Relaxed structures: Fm-3m KBr(100) on Pmc21 AlInN2(010) [wurtzite (10-10)]

5 cells of KBr(100) on 6 of AlInN2(010), with [001] along [100]; the film is strained by +0.5% and −1.6% in the plane and +0.4% along its normal. The learned potential PET-MAD placed the film on the substrate, for up to three pairs of terminations. DFT then relaxed up to 6 Å on each side of the interface, with the rest of the substrate held and the rest of the film rigid, and the same atoms of each slab alone.

The interface (48 Al, 30 Br, 48 In, 30 K and 96 N atoms), relaxed in r2SCAN+rVV10:
252
Lattice="-6.5761 0 0 -3.288 -16.1045 0 0 0 53.76" pbc="T T F"
N -6.577 -12.97 6.944
N -3.288 -12.97 6.944
N -6.577 -7.602 6.944
N -3.289 -7.602 6.944
N -6.577 -2.234 6.944
N -3.288 -2.234 6.944
In -6.578 -10.935 7.103
In -3.29 -10.935 7.103
In -6.578 -5.567 7.103
In -3.29 -5.567 7.103
In -6.578 -0.199 7.103
In -3.29 -0.199 7.103
Al -8.22 -13.444 7.728
Al -4.932 -13.444 7.728
Al -8.22 -8.075 7.728
Al -4.932 -8.075 7.728
Al -4.932 -2.707 7.728
Al -1.644 -2.707 7.728
N -8.222 -15.322 7.967
N -4.934 -15.322 7.967
N -8.222 -9.954 7.967
N -4.934 -9.954 7.967
N -4.934 -4.585 7.967
N -1.646 -4.585 7.967
N -8.221 -12.629 9.492
N -4.933 -12.629 9.492
N -4.933 -7.261 9.492
N -1.645 -7.261 9.492
N -4.933 -1.893 9.492
N -1.645 -1.893 9.492
Al -8.22 -10.759 9.708
Al -4.932 -10.759 9.708
Al -4.932 -5.391 9.708
Al -1.644 -5.391 9.708
Al -4.932 -0.023 9.708
Al -1.644 -0.023 9.708
N -6.577 -15.595 10.523
N -3.289 -15.595 10.523
N -6.577 -10.227 10.523
N -3.289 -10.227 10.523
N -6.577 -4.859 10.523
N -3.289 -4.859 10.523
In -6.577 -13.411 10.587
In -3.289 -13.411 10.587
In -6.577 -8.043 10.587
In -3.289 -8.043 10.587
In -6.577 -2.675 10.587
In -3.289 -2.675 10.587
In -6.576 -10.74 12.618
In -3.288 -10.74 12.618
In -6.576 -5.372 12.618
In -3.288 -5.372 12.618
In -6.576 -0.004 12.618
In -3.288 -0.004 12.618
N -6.576 -12.922 12.697
N -3.288 -12.922 12.697
N -6.576 -7.554 12.697
N -3.288 -7.554 12.697
N -6.576 -2.185 12.697
N -3.288 -2.185 12.697
Al -8.22 -13.432 13.561
Al -4.932 -13.432 13.561
Al -8.22 -8.063 13.561
Al -4.932 -8.063 13.561
Al -4.932 -2.695 13.561
Al -1.644 -2.695 13.561
N -8.22 -15.308 13.713
N -4.932 -15.308 13.713
N -8.22 -9.94 13.713
N -4.932 -9.94 13.713
N -4.932 -4.572 13.713
N -1.644 -4.572 13.713
N -8.22 -12.624 15.257
N -4.932 -12.624 15.257
N -4.932 -7.256 15.257
N -1.644 -7.256 15.257
N -4.932 -1.888 15.257
N -1.644 -1.888 15.257
Al -8.22 -10.748 15.409
Al -4.932 -10.748 15.409
Al -4.932 -5.379 15.409
Al -1.644 -5.379 15.409
Al -4.932 -0.011 15.409
Al -1.644 -0.011 15.409
N -6.576 -15.606 16.273
N -3.288 -15.606 16.273
N -6.576 -10.238 16.273
N -3.288 -10.238 16.273
N -6.576 -4.87 16.273
N -3.288 -4.87 16.273
In -6.576 -13.425 16.353
In -3.288 -13.425 16.353
In -6.576 -8.056 16.353
In -3.288 -8.056 16.353
In -6.576 -2.688 16.353
In -3.288 -2.688 16.353
In -6.576 -10.74 18.38
In -3.288 -10.74 18.38
In -6.576 -5.372 18.38
In -3.288 -5.372 18.38
In -6.576 -0.004 18.38
In -3.288 -0.004 18.38
N -6.576 -12.922 18.459
N -3.288 -12.922 18.459
N -6.576 -7.554 18.459
N -3.288 -7.554 18.459
N -6.576 -2.185 18.459
N -3.288 -2.185 18.459
Al -8.22 -13.432 19.323
Al -4.932 -13.432 19.323
Al -8.22 -8.063 19.323
Al -4.932 -8.063 19.323
Al -4.932 -2.695 19.323
Al -1.644 -2.695 19.323
N -8.22 -15.308 19.476
N -4.932 -15.308 19.476
N -8.22 -9.94 19.476
N -4.932 -9.94 19.476
N -4.932 -4.572 19.476
N -1.644 -4.572 19.476
N -8.22 -12.624 21.019
N -4.932 -12.624 21.019
N -4.932 -7.256 21.019
N -1.644 -7.256 21.019
N -4.932 -1.888 21.019
N -1.644 -1.888 21.019
Al -8.22 -10.748 21.172
Al -4.932 -10.748 21.172
Al -4.932 -5.379 21.172
Al -1.644 -5.379 21.172
Al -4.932 -0.011 21.172
Al -1.644 -0.011 21.172
N -6.576 -15.606 22.035
N -3.288 -15.606 22.035
N -6.576 -10.238 22.035
N -3.288 -10.238 22.035
N -6.576 -4.87 22.035
N -3.288 -4.87 22.035
In -6.576 -13.425 22.115
In -3.288 -13.425 22.115
In -6.576 -8.056 22.115
In -3.288 -8.056 22.115
In -6.576 -2.688 22.115
In -3.288 -2.688 22.115
In -6.593 -5.377 24.145
In -3.273 -5.374 24.147
In -6.57 -16.087 24.157
In -3.295 -16.079 24.153
N -6.565 -12.917 24.226
N -3.293 -12.912 24.223
In -6.582 -10.733 24.156
In -3.283 -10.727 24.156
N -6.577 -7.557 24.216
N -3.283 -7.557 24.222
N -6.586 -2.159 24.198
N -3.274 -2.169 24.215
Al -4.944 -2.699 24.994
Al -1.628 -2.702 25.044
Al -8.221 -13.43 25.054
Al -4.924 -13.429 25.083
Al -8.214 -8.084 25.07
Al -4.933 -8.083 25.053
N -8.22 -15.302 25.23
N -4.934 -9.955 25.24
N -4.935 -4.568 25.18
N -4.933 -15.304 25.267
N -8.22 -9.953 25.255
N -1.644 -4.572 25.252
N -4.953 -1.891 26.696
N -8.214 -12.636 26.77
N -4.926 -12.63 26.847
N -4.94 -7.268 26.763
N -1.627 -7.272 26.79
N -1.62 -1.896 26.808
Al -4.948 -5.388 26.912
Al -8.219 -10.748 27.023
Al -4.934 -10.719 26.999
Al -1.634 -5.396 27.027
Al -4.945 -0.027 26.962
Al -1.634 -0.005 27.017
In -3.324 -2.887 27.538
In -6.591 -13.623 27.703
In -3.296 -8.155 27.731
N -3.326 -4.917 27.748
In -6.53 -2.861 27.691
N -6.602 -15.701 27.816
N -3.27 -15.647 27.828
In -3.259 -13.557 27.774
N -6.58 -10.267 27.834
N -3.292 -10.236 27.833
In -6.558 -8.18 27.774
N -6.547 -4.917 27.764
K -5.192 -11.411 30.213
K -5.012 -5.384 30.223
Br -8.554 -12.473 30.267
K -1.964 -1.382 30.347
K -8.39 -15.446 30.366
Br -1.817 -6.374 30.433
Br -5.378 -2.35 30.354
Br -5.141 -8.386 30.474
K -8.433 -9.423 30.565
Br -5.18 -14.453 30.727
K -1.905 -5.587 33.539
Br -1.986 -2.23 33.505
Br -5.264 -11.802 33.648
Br -8.515 -15.262 33.689
K -8.552 -12.076 33.679
Br -1.949 -8.872 33.743
K -5.234 -8.624 33.73
Br -5.192 -5.453 33.664
K -5.274 -2.322 33.72
K -5.229 -15.047 33.788
K -8.525 -15.174 36.954
Br -5.237 -15.174 36.954
Br -8.525 -11.953 36.954
K -5.237 -11.953 36.954
Br -5.237 -8.732 36.954
K -1.949 -8.732 36.954
K -5.237 -5.511 36.954
Br -1.949 -5.511 36.954
Br -5.237 -2.291 36.954
K -1.949 -2.291 36.954
Br -8.525 -15.174 40.239
K -5.237 -15.174 40.239
K -8.525 -11.953 40.239
Br -5.237 -11.953 40.239
K -5.237 -8.732 40.239
Br -1.949 -8.732 40.239
Br -5.237 -5.511 40.239
K -1.949 -5.511 40.239
K -5.237 -2.291 40.239
Br -1.949 -2.291 40.239
K -8.513 -15.166 43.528
Br -5.241 -15.175 43.518
Br -8.529 -11.954 43.518
K -5.224 -11.946 43.528
Br -5.241 -8.733 43.518
K -1.937 -8.725 43.528
K -5.225 -5.504 43.528
Br -1.953 -5.512 43.518
Br -5.241 -2.291 43.518
K -1.937 -2.283 43.528
Br -8.523 -15.176 46.807
K -5.235 -15.174 46.791
K -8.523 -11.954 46.791
Br -5.235 -11.955 46.807
K -5.235 -8.733 46.791
Br -1.947 -8.734 46.807
Br -5.235 -5.513 46.807
K -1.947 -5.512 46.791
K -5.235 -2.291 46.791
Br -1.947 -2.292 46.807

The strained slab of Fm-3m KBr(100) alone (30 Br and 30 K atoms), relaxed in r2SCAN+rVV10:
60
Lattice="-6.5761 0 0 -3.288 -16.1045 0 0 0 30.24" pbc="T T F"
K -8.498 -15.183 6.937
Br -5.22 -15.178 6.905
Br -8.517 -11.957 6.916
K -5.22 -11.964 6.94
Br -5.239 -8.739 6.915
K -1.949 -8.737 6.941
Br -1.943 -5.512 6.928
Br -5.249 -2.299 6.922
K -5.231 -5.521 6.953
K -1.966 -2.299 6.95
Br -8.514 -15.181 10.203
K -5.223 -15.186 10.189
K -8.519 -11.958 10.197
Br -5.229 -11.965 10.207
K -5.235 -8.746 10.196
Br -1.95 -8.741 10.209
Br -5.235 -5.52 10.215
K -1.945 -5.521 10.201
K -5.24 -2.298 10.198
Br -1.952 -2.297 10.21
K -8.524 -15.181 13.482
Br -5.236 -15.181 13.482
Br -8.524 -11.96 13.482
K -5.236 -11.96 13.482
Br -5.236 -8.739 13.482
K -1.948 -8.739 13.482
K -5.236 -5.518 13.482
Br -1.948 -5.518 13.482
Br -5.236 -2.297 13.482
K -1.948 -2.297 13.482
Br -8.524 -15.181 16.767
K -5.236 -15.181 16.767
K -8.524 -11.96 16.767
Br -5.236 -11.96 16.767
K -5.236 -8.739 16.767
Br -1.948 -8.739 16.767
Br -5.236 -5.518 16.767
K -1.948 -5.518 16.767
K -5.236 -2.297 16.767
Br -1.948 -2.297 16.767
Br -5.24 -15.182 20.046
Br -8.528 -11.961 20.046
Br -5.24 -8.74 20.046
Br -1.952 -5.519 20.046
Br -5.24 -2.298 20.046
K -8.512 -15.173 20.056
K -5.224 -11.953 20.056
K -1.936 -8.732 20.056
K -5.224 -5.511 20.056
K -1.936 -2.29 20.056
Br -8.523 -15.183 23.335
K -5.234 -15.181 23.319
K -8.522 -11.961 23.319
Br -5.235 -11.962 23.335
K -5.234 -8.74 23.319
Br -1.946 -8.741 23.335
Br -5.235 -5.52 23.335
K -1.946 -5.519 23.319
K -5.234 -2.298 23.319
Br -1.947 -2.299 23.335
